Relaxed structures from a DFT study of interstitial H near the interface of amorphous SiO2 on amorphous InGaZnO4

They can include metastable forms and reference structures, such as a clean host or a free molecule. Learned potentials proposed many of the starting structures, and made any amorphous part.

A periodic cell (Ga40HIn40O300Si70Zn40, charge -1), relaxed in HSE06:
491
Lattice="11 11 0 -11 11 0 0 0 26.3236" pbc="T T T"
Si 9.356 10.022 0.043
Si -1.738 10.053 0.128
O 6.495 15.457 0.135
O 7.674 9.921 0.186
O -3.432 9.96 0.172
O 9.894 11.483 0.24
O 6.987 12.785 0.346
O -4.272 12.914 0.407
Zn -2.002 2.069 0.458
O 1.497 7.544 0.518
O -1.283 11.517 0.457
O -6.343 14.764 0.549
H 3.448 16.108 0.544
O 1.524 18.576 0.476
Zn 0.304 5.88 0.606
Zn -2.135 13.156 0.564
O 4.574 13.683 0.629
Zn 0.455 16.812 0.583
Ga 6.322 11.138 0.713
Ga -4.769 11.184 0.694
O 1.934 13.553 0.679
O 2.136 2.568 0.752
O -8.824 10.527 0.82
O 2.26 10.513 0.842
In 5.367 5.8 0.887
In 5.081 16.9 0.856
O -1.478 17.095 0.947
O -1.611 6.027 1.111
O -4.457 7.42 1.073
O 6.609 7.459 1.098
O -1.105 9.002 1.211
O -0.986 20.041 1.173
Zn 3.211 14.77 1.73
In -2.417 18.622 1.837
In -2.545 7.608 1.92
Ga 0.913 19.723 1.917
O -1.854 3.198 2.041
Zn 2.969 3.921 1.994
Ga 0.906 8.699 1.966
O 1.032 4.792 2.185
In -9.075 12.033 2.212
In 1.932 12.063 2.172
O -1.94 14.213 2.165
O 0.971 15.778 2.191
O -4.983 10.771 2.456
O 6.044 10.778 2.467
O 4.31 5.415 2.669
Zn 4.592 9.407 2.736
Ga -0.283 3.623 2.845
Zn -6.401 9.384 2.76
O 4.453 16.434 2.796
O -8.262 8.458 2.851
O 2.71 8.474 2.856
Ga -0.309 14.619 2.855
O -0.014 7.483 3.129
O -10.244 10.264 3.113
O 0.741 10.269 3.093
O -0.004 18.501 3.104
O -5.011 13.84 3.196
O 6.089 13.871 3.239
O 0.454 2.021 3.323
Zn 7.921 13.439 3.259
O -7.498 10.947 3.392
O 3.519 10.949 3.381
O 0.477 13.037 3.354
Zn -3.146 13.499 3.436
O 3.157 13.549 3.371
O -7.876 13.556 3.449
O 8.158 8.557 3.628
O -2.87 8.56 3.715
Zn 3.662 7.007 3.756
Zn -3.607 10.323 3.843
Zn 7.413 10.311 3.841
Ga -5.46 15.514 3.793
Zn 0.843 16.896 3.847
Zn 3.697 17.978 3.784
Zn 0.808 5.906 3.933
Ga 5.663 15.547 3.851
O -3.997 16.611 3.917
O -3.887 5.661 3.99
In -5.974 12.215 4.026
In 5.04 12.249 3.971
Ga -8.772 9.835 4.159
Ga 2.224 9.886 4.161
O -2.454 11.855 4.225
O 8.561 11.868 4.185
O -5.854 8.24 4.32
O 5.139 8.233 4.273
O -0.628 4.506 4.5
O -0.663 15.524 4.507
In -0.367 0.629 4.65
In -0.373 11.635 4.636
Zn 6.836 7.404 4.833
In -1.049 8.172 4.787
In -1.056 19.153 4.764
O 2.433 6.139 4.952
Zn -4.157 7.406 4.952
O 2.407 17.164 4.966
Ga 2.535 13.22 5.096
Ga -8.458 13.206 5.176
O -4.824 10.924 5.275
O 6.186 10.938 5.255
In -2.538 4.938 5.409
O -9.29 11.574 5.414
O 1.72 11.57 5.38
In -2.589 15.954 5.367
O -6.243 15.577 5.461
O 4.798 15.611 5.497
O -3.713 14.186 5.609
O -8.413 9.024 5.728
O 2.609 9.033 5.71
O -0.473 9.862 5.714
O 7.289 14.224 5.697
O -0.502 20.849 5.695
O -2.436 17.968 5.815
O -2.36 6.962 5.903
O -6.766 12.876 5.912
O 4.22 12.88 5.857
Zn -5.929 9.344 5.991
Zn 5.076 9.35 5.962
O 0.209 7.031 6.116
O 0.163 18.04 6.132
O 1.868 14.563 6.219
O -0.925 1.867 6.302
O 1.865 3.565 6.269
Ga 3.152 4.981 6.303
In -3.081 12.268 6.346
In 7.89 12.275 6.321
O -0.907 12.873 6.301
Zn -0.131 14.668 6.302
Ga 3.155 15.974 6.284
Zn -0.123 3.644 6.356
Ga 1.908 7.542 6.527
Ga 1.88 18.513 6.516
Ga -5.349 14.539 6.748
Ga 5.675 14.577 6.786
O -4.747 7.969 6.981
O 6.219 7.976 6.968
In 1.984 10.505 7.24
O -1.527 4.792 7.323
In -9.013 10.49 7.259
O -1.565 15.806 7.294
O 8.153 10.547 7.445
O 3.006 6.39 7.461
Ga -0.989 6.657 7.508
O 4.252 10.179 7.544
O -2.835 10.543 7.469
O 2.965 17.363 7.465
Ga -0.998 17.642 7.528
Zn -0.966 9.859 7.594
O -6.752 10.16 7.567
Ga 4.475 12.005 7.576
O -4.882 12.851 7.608
O 6.095 12.857 7.617
Zn -0.983 20.849 7.572
Ga -6.507 11.984 7.65
O -4.429 15.926 7.702
O -4.416 4.953 7.76
Ga -3.456 8.872 7.913
Ga 7.516 8.878 7.886
O -7.016 14.892 7.903
O 3.983 14.889 7.907
O 1.606 8.643 8.196
O -8.265 12.258 8.197
O 2.735 12.267 8.17
O 1.594 19.632 8.208
Zn -0.672 1.657 8.336
O -1.764 8.162 8.295
Zn -0.645 12.677 8.323
O -1.798 19.149 8.258
Zn 5.694 6.649 8.39
Zn -5.272 6.653 8.437
O -10.706 10.989 8.438
O 0.31 11.002 8.448
O -2.523 13.243 8.445
Ga 2.385 3.02 8.46
O 8.462 13.236 8.462
Ga 2.388 14.022 8.46
Ga -3.031 4.035 8.626
Ga -3.034 15.045 8.596
O 0.552 3.258 8.738
O 0.559 14.272 8.729
O 0.365 6.186 8.794
O 0.344 17.188 8.815
In 2.294 6.979 9.409
Ga -4.194 12.496 9.394
Ga 6.776 12.491 9.403
In 2.297 17.971 9.407
O -6.641 7.643 9.51
O 4.355 7.656 9.511
Ga -0.216 4.693 9.648
O -4.155 9.128 9.612
O 6.836 9.141 9.593
In -6.254 9.626 9.712
In 4.736 9.643 9.679
O -5.973 11.719 9.679
O 5.008 11.723 9.702
Ga -0.217 15.686 9.662
Zn -6.173 15.095 9.818
Zn 4.815 15.088 9.824
O -4.38 14.312 9.933
O -2.05 15.877 9.94
O -2.045 4.883 9.956
Zn 0.928 9.65 9.983
O 6.608 14.309 9.95
Zn 0.912 20.628 9.974
O -7.884 14.021 10.253
O 3.106 14.018 10.257
O -4.694 17.15 10.44
O -4.682 6.164 10.471
O 3.504 5.566 10.569
O 3.506 16.56 10.582
O -8.141 10.121 10.748
O 2.853 10.125 10.752
O -3.334 11.728 10.826
O 7.654 11.729 10.831
In -2.649 9.703 10.898
In 8.335 9.708 10.886
O -0.687 10.344 10.863
O 10.303 10.337 10.853
In -7.844 12.12 10.995
In 3.176 12.121 11.013
O 1.393 7.996 11.104
O 1.398 18.99 11.108
Ga -3.051 5.836 11.244
Ga -3.061 16.832 11.222
O 0.542 4.965 11.318
Ga -6.21 6.732 11.337
Ga 4.79 6.743 11.317
O 0.542 15.96 11.329
O -1.224 2.488 11.447
Zn 2.377 4.29 11.523
O -1.216 13.492 11.453
Zn 2.377 15.281 11.535
O -1.996 7.262 11.692
O -2.003 18.253 11.68
In -3.245 13.655 11.803
In 7.748 13.653 11.807
Ga -0.404 0.88 11.852
Ga -0.394 11.885 11.865
O 1.293 1.569 11.994
O 1.302 12.575 12.01
O -6.248 8.482 12.073
O 4.748 8.477 12.082
In 0.137 17.893 12.349
In 0.141 6.898 12.353
O -5.257 13.494 12.359
O 5.739 13.494 12.376
Zn -0.418 3.823 12.61
O -3.382 4.62 12.59
Zn -0.415 14.823 12.625
O -3.387 15.624 12.578
In -8.299 8.906 12.728
In 2.702 8.911 12.727
O -3.419 9.483 12.81
O 7.574 9.479 12.8
O 4.582 5.7 13.074
O -7.373 12.134 13.064
O 3.629 12.129 13.087
O 4.583 16.701 13.088
O 2.206 6.849 13.388
O -1.053 11.03 13.431
O 9.944 11.027 13.42
O 2.207 17.847 13.396
O 2.473 4.162 13.455
Zn -2.474 7.905 13.537
Ga -5.234 9.192 13.529
Ga 5.761 9.19 13.533
Si -5.864 12.536 13.543
O 2.476 15.16 13.469
Zn -2.481 18.9 13.521
Si 5.138 12.532 13.563
O -0.739 5.48 13.652
O -0.58 8.372 13.717
O -5.056 11.127 13.669
O 5.947 11.124 13.683
Zn 7.925 11.192 13.745
O -0.741 16.482 13.657
O -0.588 19.369 13.702
O -9.62 10.112 13.768
O 1.385 10.117 13.775
Zn -3.075 11.197 13.756
Si 3.135 5.614 13.893
In -5.023 15.22 13.887
In 5.979 15.215 13.899
Si 3.135 16.613 13.906
In 1.928 2.053 13.995
O -2.75 13.089 14.012
In 1.93 13.05 14.015
O 8.249 13.085 14.008
O -0.118 2.677 14.147
Si -0.147 9.863 14.164
O -0.117 13.677 14.161
Si -0.153 20.857 14.152
O -4.314 7.777 14.421
O 6.689 7.777 14.419
O -6.899 9.21 14.518
O 4.096 9.22 14.526
O -5.865 13.54 14.78
O 5.14 13.536 14.799
Si -1.51 2.532 14.972
Si -1.512 13.537 14.981
Si -1.221 5.436 15.19
Si -1.221 16.439 15.196
O -2.323 6.626 15.414
O -2.32 17.63 15.424
O -1.885 4.008 15.539
O -4.63 5.311 15.521
O 3.433 5.629 15.481
O -1.89 15.014 15.543
O -4.627 16.311 15.512
O 3.436 16.628 15.495
Si -3.967 6.729 15.626
Si -3.965 17.729 15.624
O -0.624 10.014 15.724
O -0.639 21.002 15.708
O -8.883 12.976 15.967
O 2.107 12.979 15.992
O 0.054 5.679 16.131
Si -6.918 9.68 16.08
Si 4.073 9.687 16.089
O 0.06 16.671 16.135
O -1.255 1.528 16.207
O -1.26 12.538 16.222
O -5.607 10.601 16.28
O 5.384 10.607 16.296
O -8.234 10.488 16.514
O 2.76 10.496 16.536
O -3.093 10.777 16.473
O 7.899 10.779 16.474
Si 9.508 10.994 16.65
Si -1.486 11.003 16.662
Si 3.604 5.112 17.009
Si 3.611 16.114 17.023
O -4.308 7.385 17.058
O 6.683 7.385 17.053
O -6.733 8.447 17.089
O 4.256 8.446 17.09
Si -8.517 11.971 17.138
O -6.604 14.729 17.07
O 4.402 14.732 17.09
Si -4.48 11.189 17.248
Si 2.477 11.978 17.165
Si 6.518 11.189 17.259
O -4.683 12.785 17.415
O 6.314 12.782 17.438
O 2.107 4.958 17.626
Si 0.592 5.515 17.63
O 2.114 15.96 17.641
Si 0.594 16.506 17.634
Si -5.703 7.489 17.875
Si 5.287 7.485 17.868
Si -6.041 13.518 17.946
O 4.473 6.103 17.953
O -7.206 12.402 18.005
O 3.787 12.413 18.031
Si 4.96 13.521 17.972
O 4.48 17.108 17.966
O 9.931 10.742 18.176
O -1.076 10.758 18.193
O -9.711 11.88 18.219
O 0.568 7.004 18.272
O 1.282 11.889 18.252
O 0.56 17.991 18.28
O -0.393 4.549 18.481
O -0.39 15.535 18.48
O -4.525 10.526 18.72
O 6.484 10.514 18.727
Si -0.069 0.688 19.035
Si -0.077 11.693 19.068
O -0.889 2.062 19.236
O -5.241 8.072 19.321
O 5.747 8.06 19.317
O -0.897 13.066 19.292
O -5.67 14.081 19.425
O 5.34 14.087 19.446
O 2.595 8.13 19.587
O 2.59 19.132 19.573
Si -0.663 3.567 19.734
Si 1.163 7.385 19.709
Si 1.16 18.386 19.711
Si -0.647 14.58 19.756
Si -5.117 9.597 19.891
Si 5.884 9.582 19.892
O -6.642 9.954 20.32
O 4.364 9.956 20.324
O 3.083 3.944 20.463
O 1.378 6.023 20.533
O 0.171 8.38 20.503
O -10.748 11.03 20.464
O 0.234 11.013 20.49
O 3.127 14.996 20.5
O 0.168 19.395 20.487
O -1.922 4.056 20.635
O 1.376 17.04 20.563
O 0.618 3.531 20.703
O 0.655 14.543 20.696
Si -6.332 14.827 20.676
Si 4.71 14.839 20.712
O -1.896 15.112 20.66
Si -7.675 8.834 20.84
Si 3.328 8.841 20.85
O 5.19 5.351 20.857
O 5.268 16.352 20.897
Si 1.755 4.572 21.099
Si 1.777 15.59 21.122
O 6.761 9.735 21.226
O -4.247 9.781 21.226
Si 0.6 9.705 21.346
Si 0.605 20.721 21.321
O -6.989 7.651 21.716
O 4.031 7.67 21.731
O -8.82 9.603 21.679
O 2.18 9.602 21.691
O -6.046 14.001 22.03
Si -6.01 6.419 22.079
Si 4.978 6.405 22.06
O 4.992 13.997 22.056
Si -2.215 3.958 22.223
Si -2.191 14.973 22.245
O 6.455 6.926 22.385
O -4.578 7.029 22.446
O 7.574 13.94 22.498
O -3.471 14.04 22.502
O 1.892 4.759 22.69
O -0.162 9.741 22.747
Si -4.21 10.37 22.75
O 1.894 15.752 22.716
O -0.172 20.782 22.712
O -2.585 5.405 22.849
Si 6.772 10.323 22.752
O -4.892 11.832 22.837
O 6.074 11.775 22.817
O -2.125 19.013 22.776
O -2.135 8.008 22.909
O -0.865 3.536 23.003
Si -4.887 13.425 22.984
Si 6.142 13.369 22.994
O -0.86 14.443 22.973
O -2.48 16.409 22.982
O -2.629 10.595 23.065
O 8.345 10.571 23.099
Si -3.195 6.843 23.22
Si -3.173 17.87 23.189
O 4.334 5.598 23.334
O 4.347 16.591 23.338
Si -1.57 9.441 23.433
Si -1.569 20.419 23.384
O 6.115 9.308 23.793
O -4.874 9.386 23.811
Si 2.872 5.137 23.9
Si 2.892 16.124 23.918
O 5.866 13.78 24.528
O -5.215 13.869 24.508
Si -0.415 14.472 24.534
Si -0.52 3.639 24.583
O 2.31 6.44 24.69
O 0.775 13.403 24.697
O 2.339 17.463 24.669
O 2.909 3.804 24.829
O -3.503 6.811 24.826
O 2.978 14.77 24.823
O -3.439 17.914 24.793
O 0.635 2.551 24.903
O -8.302 9.241 25
O -1.336 9.413 25.02
O -1.319 20.281 24.963
O 2.824 9.141 25.086
O -8.139 12.042 25.073
O 2.976 11.964 25.083
O -0.108 15.964 25.139
O -0.25 5.109 25.2
O -1.967 3.3 25.304
O -1.834 14.187 25.311
Si 2.243 13.408 25.415
Si 2.162 2.483 25.454
In -4.845 8.471 25.59
In 6.165 8.457 25.612
In -2.291 16.28 25.612
Si 2.684 18.728 25.632
Si 2.708 7.636 25.713
Si -7.887 10.601 25.831
In -2.597 5.211 25.876
Si 3.211 10.542 25.869
O -6.745 7.544 26.084
Si 5.901 13.937 26.146
Si -5.04 14.222 26.076
O 4.252 7.294 26.194
O -6.273 10.459 26.219
O 4.835 10.321 26.253
O -4.123 15.567 26.282
